Relaxed surfaces of InMgF3 (Pm-3m)

Miller indices refer to the conventional cell with roughly a = 4.0 Å. A slab's termination, or an adsorbate's site, needn't be the most stable one. Unless it was free, the lattice is the bulk crystal's, which may come from another functional.

A (100) slab (24 F, 8 In and 8 Mg atoms), relaxed in r2SCAN+rVV10:
40
Lattice="4.0463 0 0 0 8.0927 0 0 0 30.5253" pbc="T T F"
In 0 7.542 6.967
F 2.023 6.242 7.217
F 2.023 0.085 9.1
F 0 2.03 9.114
Mg 2.023 6.009 9.138
F 0 6.208 9.061
F 2.023 4.02 9.203
Mg 2.023 2.058 9.298
In 0 8.071 11.146
In 0 4.042 11.17
F 2.023 6.109 11.162
F 2.023 2.045 11.257
F 2.023 0.014 13.235
F 2.023 4.068 13.22
F 0 6.092 13.201
Mg 2.023 6.087 13.213
Mg 2.023 2.036 13.263
F 0 2.055 13.252
F 2.023 6.091 15.243
In 0 0.01 15.259
F 2.023 2.044 15.282
In 0 4.057 15.267
F 2.023 0.022 17.305
F 0 2.045 17.324
Mg 2.023 2.041 17.312
F 2.023 4.061 17.29
F 0 6.102 17.273
Mg 2.023 6.083 17.262
F 2.023 6.091 19.268
F 2.023 2.063 19.363
In 0 4.025 19.38
In 0 8.089 19.355
Mg 2.023 6.104 21.228
F 2.023 8.067 21.323
Mg 2.023 1.962 21.388
F 2.023 4.131 21.425
F 0 6.076 21.411
F 0 2.162 21.465
F 2.023 2.196 23.308
In 0 3.496 23.558

A (100) slab (12 F, 4 In and 4 Mg atoms), relaxed in r2SCAN+rVV10 with the first 10 atoms held:
20
Lattice="4.0463 0 0 0 4.0463 0 0 0 28.5022" pbc="T T F"
In 0 0 11.216
F 2.023 2.023 11.216
F 2.023 0 13.239
F 0 2.023 13.239
Mg 2.023 2.023 13.239
In 0 0 15.263
F 2.023 2.023 15.263
F 2.023 0 17.286
F 0 2.023 17.286
Mg 2.023 2.023 17.286
In 0 0 7.08
F 2.023 2.023 7.261
F 2.023 0 9.169
F 0 2.023 9.169
Mg 2.023 2.023 9.189
F 2.023 2.023 19.304
In 0 0 19.39
Mg 2.023 2.023 21.265
F 2.023 0 21.421
F 0 2.023 21.421

A (211) slab (21 F, 7 In and 7 Mg atoms), relaxed in r2SCAN+rVV10:
35
Lattice="5.7224 0 0 0 7.0084 0 0 0 25.9033" pbc="T T F"
F 5.263 6.921 6.995
In 5.144 2.182 7.076
F 3.083 2.194 8.119
Mg 5.67 5.698 8.336
F 1.422 4.589 8.674
F 4.258 4.562 8.787
In 2.812 0.285 9.501
Mg 2.805 3.538 9.59
F 5.658 0.03 9.701
F 1.438 2.26 10.413
F 4.209 2.28 10.529
Mg 5.695 1.186 11.281
F 2.843 4.658 11.299
In 5.627 4.618 11.411
F 1.381 0.005 12.138
F 4.283 6.999 12.165
In 2.832 2.336 12.952
F 5.695 2.336 12.952
Mg 2.804 5.84 12.952
F 4.283 4.682 13.739
F 1.381 4.667 13.765
In 5.627 0.054 14.493
F 2.843 0.015 14.604
Mg 5.695 3.487 14.622
F 4.209 2.393 15.374
F 1.438 2.412 15.49
F 5.658 4.642 16.202
Mg 2.805 1.135 16.313
In 2.812 4.387 16.403
F 4.258 0.11 17.116
F 1.422 0.083 17.229
Mg 5.67 5.983 17.567
F 3.083 2.478 17.785
In 5.144 2.491 18.827
F 5.263 4.76 18.908

A (110) slab (15 F, 5 In and 5 Mg atoms), relaxed in r2SCAN+rVV10:
25
Lattice="4.0463 0 0 0 5.7224 0 0 0 28.6459" pbc="T T F"
F 2.023 1.16 7.235
In 0 2.414 7.721
F 0 0.164 8.618
Mg 2.023 0.053 8.808
F 2.023 4.258 9.932
F 2.023 1.505 10.059
Mg 2.023 2.95 11.409
In 0 0.134 11.533
F 0 2.878 11.489
F 2.023 1.476 12.88
F 2.023 4.365 12.882
F 0 0.066 14.323
Mg 2.023 0.063 14.323
In 0 2.946 14.323
F 2.023 1.476 15.765
F 2.023 4.365 15.764
In 0 0.134 17.113
F 0 2.878 17.157
Mg 2.023 2.95 17.237
F 2.023 1.505 18.587
F 2.023 4.258 18.714
Mg 2.023 0.053 19.838
F 0 0.164 20.028
In 0 2.414 20.925
F 2.023 1.16 21.411

A (310) slab (48 F, 16 In and 16 Mg atoms), relaxed in r2SCAN+rVV10:
80
Lattice="8.0927 0 0 0 12.7956 0 0 0 24.5765" pbc="T T F"
F 2.023 0.32 7.226
F 6.069 6.523 7.474
In 4.2 5.155 7.646
In 7.939 5.155 7.646
F 4.149 11.425 7.689
F 7.99 11.425 7.689
Mg 2.023 11.326 7.976
Mg 6.069 11.193 8.074
In 0.164 1.416 8.256
In 3.882 1.416 8.256
F 6.069 3.827 8.367
F 2.023 9.433 8.363
F 6.069 9.364 8.395
F 2.023 2.834 8.588
F 0.047 7.461 9.055
F 4 7.461 9.055
Mg 6.069 7.596 9.121
Mg 2.023 7.666 9.255
F 2.023 5.698 9.567
F 6.069 12.107 9.728
F 2.023 12.193 9.718
F 6.069 5.831 10.039
Mg 2.023 3.827 10.309
Mg 6.069 3.837 10.35
F 0.004 3.891 10.268
F 4.042 3.891 10.268
In 4.05 10.15 10.529
In 8.089 10.15 10.529
F 6.069 1.94 10.858
F 6.069 8.377 11.023
F 2.023 1.944 11.084
F 2.023 8.344 11.094
Mg 6.069 0.09 11.52
Mg 2.023 0.034 11.584
F 0.002 12.727 11.648
F 4.044 12.727 11.648
In 4.095 6.333 11.727
In 8.044 6.333 11.727
F 2.023 4.495 12.242
F 6.069 4.462 12.334
F 2.023 10.875 12.301
F 6.069 10.878 12.275
In 0.049 2.624 12.849
In 3.997 2.624 12.849
F 4.049 9.025 12.928
F 8.09 9.025 12.928
Mg 6.069 8.923 12.992
Mg 2.023 8.867 13.056
F 6.069 0.613 13.483
F 6.069 7.013 13.493
F 2.023 0.579 13.553
F 2.023 7.017 13.718
In 0.003 11.603 14.048
In 4.043 11.603 14.048
Mg 2.023 5.12 14.227
F 4.051 5.066 14.309
Mg 6.069 5.13 14.267
F 8.088 5.066 14.309
F 2.023 3.126 14.538
F 2.023 9.645 14.848
F 6.069 9.559 14.859
F 6.069 3.259 15.009
Mg 6.069 1.291 15.322
Mg 2.023 1.361 15.455
F 4.093 1.496 15.521
F 8.046 1.496 15.521
F 6.069 6.123 15.988
F 2.023 5.13 16.21
F 6.069 12.319 16.213
F 2.023 12.389 16.182
In 4.211 7.541 16.32
In 7.928 7.541 16.32
Mg 2.023 10.56 16.503
Mg 6.069 10.427 16.6
In 0.153 3.802 16.931
In 3.893 3.802 16.931
F 0.103 10.328 16.888
F 3.943 10.328 16.888
F 2.023 2.434 17.103
F 6.069 8.637 17.35

A (100) slab (36 F, 12 In and 12 Mg atoms), relaxed in r2SCAN+rVV10 with the first 16 atoms held:
60
Lattice="4.0463 0 0 0 8.0927 0 0 0 38.618" pbc="T T F"
F 2.023 0 17.286
F 0 2.023 17.286
Mg 2.023 2.023 17.286
F 2.023 4.046 17.286
F 0 6.069 17.286
Mg 2.023 6.069 17.286
In 0 0 19.309
F 2.023 2.023 19.309
In 0 4.046 19.309
F 2.023 6.069 19.309
F 2.023 0 21.332
F 0 2.023 21.332
Mg 2.023 2.023 21.332
F 2.023 4.046 21.332
F 0 6.069 21.332
Mg 2.023 6.069 21.332
In 0 7.53 6.962
F 2.023 6.232 7.214
F 2.023 0.077 9.097
F 0 2.025 9.111
Mg 2.023 6 9.135
F 0 6.199 9.06
F 2.023 4.013 9.196
Mg 2.023 2.052 9.293
In 0 8.063 11.139
In 0 4.035 11.163
F 2.023 6.098 11.159
F 2.023 2.038 11.251
F 2.023 0.002 13.229
F 0 2.045 13.244
F 2.023 4.059 13.214
F 0 6.08 13.199
Mg 2.023 6.076 13.214
Mg 2.023 2.025 13.254
F 2.023 2.032 15.266
In 0 4.051 15.253
F 2.023 6.074 15.25
In 0 8.084 15.25
In 0 0.004 23.365
F 2.023 2.028 23.368
In 0 4.038 23.368
F 2.023 6.078 23.352
F 2.023 0.012 25.404
F 0 2.034 25.419
Mg 2.023 2.03 25.404
F 2.023 4.049 25.389
F 0 6.091 25.374
Mg 2.023 6.071 25.364
F 2.023 6.084 27.367
F 2.023 2.052 27.459
In 0 4.017 27.479
In 0 8.082 27.455
Mg 2.023 6.098 29.325
F 2.023 8.059 29.422
Mg 2.023 1.954 29.483
F 2.023 4.123 29.521
F 0 6.071 29.507
F 0 2.153 29.558
F 2.023 2.186 31.404
In 0 3.484 31.656

A (100) slab (18 F, 6 In and 6 Mg atoms), relaxed in r2SCAN+rVV10 with the first 10 atoms held:
30
Lattice="4.0463 0 0 0 4.0463 0 0 0 36.5948" pbc="T T F"
In 0 0 15.263
F 2.023 2.023 15.263
F 2.023 0 17.286
F 0 2.023 17.286
Mg 2.023 2.023 17.286
In 0 0 19.309
F 2.023 2.023 19.309
F 2.023 0 21.332
F 0 2.023 21.332
Mg 2.023 2.023 21.332
In 0 0 7.068
F 2.023 2.023 7.251
F 2.023 0 9.156
F 0 2.023 9.156
Mg 2.023 2.023 9.179
In 0 0 11.193
F 2.023 2.023 11.208
F 2.023 0 13.231
F 0 2.023 13.231
Mg 2.023 2.023 13.233
In 0 0 23.373
F 2.023 2.023 23.364
F 2.023 0 25.407
F 0 2.023 25.407
Mg 2.023 2.023 25.386
F 2.023 2.023 27.413
In 0 0 27.507
Mg 2.023 2.023 29.374
F 2.023 0 29.533
F 0 2.023 29.533
